Relaxed surfaces of TaCu3Te4 (P-43m)

Miller indices refer to the conventional cell with roughly a = 5.9 Å. A slab's termination, or an adsorbate's site, needn't be the most stable one. Unless it was free, the lattice is the bulk crystal's, which may come from another functional.

A (311) slab (18 Cu, 6 Ta and 24 Te atoms), relaxed in r2SCAN+rVV10 with the first 20 atoms held:
48
Lattice="8.3445 0 0 4.1722 13.8378 0 0 0 25.7076" pbc="T T F"
Te 2.164 4.379 11.008
Te 6.18 4.379 11.008
Te 8.344 11.275 11.141
Te 4.172 11.416 11.075
Cu 4.172 0 11.503
Cu 2.086 6.919 11.503
Cu 6.258 6.919 11.503
Ta 8.344 5.032 12.392
Te 2.008 0.605 12.787
Te 6.337 0.605 12.787
Te 4.172 7.501 12.92
Te 8.344 7.642 12.854
Cu 2.086 3.145 13.282
Cu 6.258 3.145 13.282
Cu 4.172 10.064 13.282
Ta 4.172 1.258 14.171
Te 4.172 3.868 14.633
Te 6.337 10.669 14.566
Te 10.352 10.669 14.566
Te 8.344 3.727 14.7
Te 6.205 11.942 7.428
Te 10.484 11.942 7.428
Te 8.344 1.88 8.211
Cu 4.172 7.663 8.274
Cu 2.004 0.432 8.37
Cu 6.34 0.432 8.37
Ta 8.344 12.581 8.81
Te 6.392 8.166 9.227
Te 10.296 8.166 9.227
Te 4.172 1.382 9.305
Cu 6.248 10.727 9.703
Cu 10.441 10.727 9.703
Cu 8.344 3.507 10.057
Ta 4.172 8.825 10.633
Cu 8.344 6.3 15.073
Cu 6.219 13.221 15.061
Cu 10.47 13.221 15.061
Ta 4.172 11.318 15.98
Te 2.151 6.847 16.418
Te 6.193 6.847 16.418
Te 8.344 0.053 16.482
Te 8.344 13.709 16.502
Cu 4.172 2.334 16.571
Cu 6.251 9.411 16.842
Cu 10.437 9.411 16.842
Ta 8.344 7.582 17.642
Te 4.172 10.041 18.26
Te 8.344 10.078 18.262
